Relaxed structures from a DFT study of Hf(MeCp)2Me(OMe) adsorbed on Si(100)-(2×1), with one Cl on each dimer atom

They can include metastable forms and reference structures, such as a clean host or a free molecule. Learned potentials proposed many of the starting structures, and made any amorphous part.

A slab (C14Cl16H52HfOSi112), relaxed in r2SCAN+rVV10 with the first 64 atoms held:
196
Lattice="15.3747 0 0 0 15.3747 0 0 0 35" pbc="T T F"
H 1.139 0 5.004
H 2.705 0 5.004
H 4.983 0 5.004
H 6.548 0 5.004
H 8.826 0 5.004
H 10.392 0 5.004
H 12.67 0 5.004
H 14.236 0 5.004
H 1.137 3.844 5
H 2.707 3.844 5
H 4.981 3.844 5
H 6.55 3.844 5
H 8.824 3.844 5
H 10.394 3.844 5
H 12.668 3.844 5
H 14.238 3.844 5
H 1.139 7.687 5.004
H 2.705 7.687 5.004
H 4.983 7.687 5.004
H 6.548 7.687 5.004
H 8.826 7.687 5.004
H 10.392 7.687 5.004
H 12.67 7.687 5.004
H 14.236 7.687 5.004
H 1.137 11.531 5
H 2.707 11.531 5
H 4.981 11.531 5
H 6.55 11.531 5
H 8.824 11.531 5
H 10.394 11.531 5
H 12.668 11.531 5
H 14.238 11.531 5
Si 0 0 5.927
Si 3.844 0 5.927
Si 7.687 0 5.927
Si 11.531 0 5.927
Si 0 3.844 5.927
Si 3.844 3.844 5.927
Si 7.687 3.844 5.927
Si 11.531 3.844 5.927
Si 0 7.687 5.927
Si 3.844 7.687 5.927
Si 7.687 7.687 5.927
Si 11.531 7.687 5.927
Si 0 11.531 5.927
Si 3.844 11.531 5.927
Si 7.687 11.531 5.927
Si 11.531 11.531 5.927
Si 0 1.922 7.286
Si 3.844 1.922 7.286
Si 7.687 1.922 7.286
Si 11.531 1.922 7.286
Si 0 5.766 7.286
Si 3.844 5.766 7.286
Si 7.687 5.766 7.286
Si 11.531 5.766 7.286
Si 0 9.609 7.286
Si 3.844 9.609 7.286
Si 7.687 9.609 7.286
Si 11.531 9.609 7.286
Si 0 13.453 7.286
Si 3.844 13.453 7.286
Si 7.687 13.453 7.286
Si 11.531 13.453 7.286
Si 1.923 1.955 8.642
Si 5.766 1.953 8.645
Si 9.608 1.954 8.642
Si 13.453 1.955 8.642
Si 1.922 5.737 8.644
Si 5.766 5.736 8.646
Si 9.608 5.736 8.643
Si 13.453 5.736 8.644
Si 1.923 9.639 8.642
Si 5.766 9.64 8.644
Si 9.608 9.639 8.642
Si 13.453 9.638 8.643
Si 1.922 13.421 8.644
Si 5.766 13.423 8.645
Si 9.609 13.42 8.644
Si 13.453 13.421 8.643
Si 1.926 0.002 9.919
Si 5.768 0.001 9.926
Si 9.607 0.001 9.92
Si 13.453 0.002 9.919
Si 1.92 7.689 9.925
Si 5.765 7.689 9.927
Si 9.61 7.688 9.923
Si 13.453 7.687 9.925
Si 1.923 3.846 10.078
Si 5.766 3.844 10.082
Si 9.609 3.845 10.078
Si 13.453 3.845 10.079
Si 1.921 11.528 10.078
Si 5.767 11.531 10.079
Si 9.61 11.528 10.079
Si 13.452 11.529 10.076
Si 0.003 0.006 11.237
Si 3.844 0.002 11.246
Si 11.529 0.003 11.239
Si 0 7.694 11.248
Si 3.842 7.69 11.248
Si 7.689 7.689 11.248
Si 11.529 7.692 11.245
Si 7.69 0 11.251
Si 0.001 3.849 11.475
Si 3.843 3.846 11.478
Si 7.689 3.845 11.479
Si 11.53 3.849 11.476
Si -0.001 11.518 11.473
Si 3.844 11.529 11.474
Si 7.688 11.53 11.477
Si 11.532 11.519 11.475
Si 0.003 1.833 12.723
Si 3.844 1.83 12.731
Si 7.691 1.83 12.732
Si 11.528 1.831 12.723
Si 3.842 5.861 12.731
Si 7.69 5.861 12.73
Si 11.533 5.863 12.726
Si 15.371 5.864 12.726
Si 3.842 9.518 12.732
Si 7.689 9.518 12.732
Si 11.552 9.508 12.736
Si 15.347 9.51 12.741
Si 0.006 13.543 12.703
Si 3.848 13.544 12.724
Si 7.692 13.543 12.731
Si 11.528 13.543 12.709
Si 1.92 1.204 13.939
Si 5.767 1.209 13.942
Si 9.613 1.204 13.945
Si 13.453 1.209 13.927
Si 1.918 6.484 13.939
Si 5.766 6.479 13.941
Si 9.612 6.485 13.94
Si 13.453 6.503 13.933
Si 1.91 8.904 13.933
Si 5.765 8.898 13.943
Si 9.618 8.905 13.937
Si 1.92 14.161 13.926
Si 5.768 14.164 13.941
Si 9.618 14.16 13.943
Si 13.458 14.169 13.9
Si 13.447 8.915 14.015
C 13.436 9.488 15.796
Cl 13.453 13.449 15.834
Cl 1.909 1.889 15.885
Cl 5.765 1.909 15.879
Cl 9.624 1.895 15.886
Cl 13.443 1.88 15.876
Cl 1.915 5.788 15.88
Cl 5.765 5.774 15.877
Cl 9.614 5.782 15.878
Cl 13.455 5.768 15.868
Cl 1.896 9.61 15.879
Cl 5.765 9.599 15.88
Cl 9.643 9.617 15.872
H 13.346 10.574 15.866
Cl 1.909 13.438 15.86
Cl 9.649 13.445 15.874
Cl 5.764 13.462 15.878
H 12.588 9.051 16.326
H 14.356 9.176 16.293
H 15.062 11.581 17.458
H 11.583 14.538 18.009
H 14.131 15.351 18.144
Cl 11.991 11.582 18.403
C 15.256 11.751 18.506
H 0.689 13.821 18.527
H 13.616 9.369 18.812
H 15.288 8.804 18.859
C 12.14 14.727 18.915
C 13.487 15.144 18.985
C 0.407 12.931 19.068
C 14.542 9.406 19.387
C 15.025 10.809 19.551
H 9.829 13.499 19.83
Hf 13.436 12.805 19.931
C 11.643 14.558 20.232
H 14.363 8.938 20.355
C 13.838 15.234 20.355
C 0.471 12.75 20.473
C 10.266 14.124 20.61
H 14.798 0.161 20.746
C 0.026 11.435 20.756
H 9.613 14.989 20.754
C 12.701 14.881 21.117
H 0.841 13.463 21.194
H 11.827 10.132 21.336
O 12.617 12.022 21.51
H 10.282 13.551 21.537
H 15.33 10.994 21.739
C 12.363 10.763 22.056
H 12.655 14.811 22.194
H 13.29 10.245 22.335
H 11.747 10.863 22.956
